Relaxed point defects in TbPt2In (P63/mmc)

Each is one defect in a periodic cell, named by the atoms that it adds and removes. Nearby atoms may have rearranged, and its site needn't be the most stable one. Unless it was free, the lattice is the bulk crystal's, which may come from another functional.

One Pt vacancy (In14Pt27Tb14), relaxed in r2SCAN:
55
Lattice="-4.5481 0 9.0282 -6.8221 -3.9387 -9.0282 9.0961 -7.8775 0" pbc="T T T"
Tb -4.543 -5.256 -6.77
Pt -0.013 -10.507 -5.299
Pt -2.274 -6.571 -5.331
Pt -4.536 -2.629 -5.302
In -6.819 -3.886 -4.557
In -4.546 -7.882 -4.48
In 0.044 -7.905 -4.549
In -2.252 -3.956 -4.484
Pt -2.246 -9.189 -3.692
Pt 0.021 -5.286 -3.702
Pt -4.564 -5.235 -3.699
Tb -6.825 -6.551 -2.263
Tb -2.262 -6.572 -2.256
Tb -0.002 -2.627 -2.261
Tb -0.012 -10.508 -2.226
Tb 2.277 -6.557 -2.234
Tb -4.543 -2.633 -2.235
Pt 2.275 -9.19 -0.867
Pt -2.279 -9.2 -0.806
Pt -9.109 -5.247 -0.814
Pt -4.544 -5.25 -0.82
Pt 0.013 -5.249 -0.816
Pt 4.544 -5.244 -0.82
Pt -2.279 -1.33 -0.818
In -4.548 -7.875 -0.002
In 0.004 -7.881 -0.019
In 4.546 -7.876 -0.015
In -2.265 -3.952 0.011
In -6.827 -3.933 -0.016
In 2.278 -3.927 0.003
In -0.016 -0.005 0.008
Pt -0.011 -10.506 0.829
Pt -6.818 -6.56 0.82
Pt -2.267 -6.573 0.825
Pt 2.272 -6.557 0.824
Pt 6.815 -6.56 0.825
Pt -4.543 -2.628 0.818
Pt 0.002 -2.624 0.819
Tb 2.276 -9.19 2.232
Tb -2.275 -9.187 2.284
Tb 4.543 -5.252 2.256
Tb -4.553 -5.248 2.254
Tb 0.004 -5.248 2.258
Tb -2.279 -1.313 2.256
Pt -2.274 -6.553 3.727
Pt 2.271 -6.565 3.696
Pt -4.554 -2.624 3.691
Pt 0.007 -2.622 3.7
In -0.044 -7.9 4.475
In 4.52 -7.891 4.545
In -2.274 -3.907 4.535
Pt 2.232 -9.194 5.318
Pt -0.012 -5.275 5.328
Pt -2.256 -1.275 5.326
Tb 2.264 -6.575 6.77
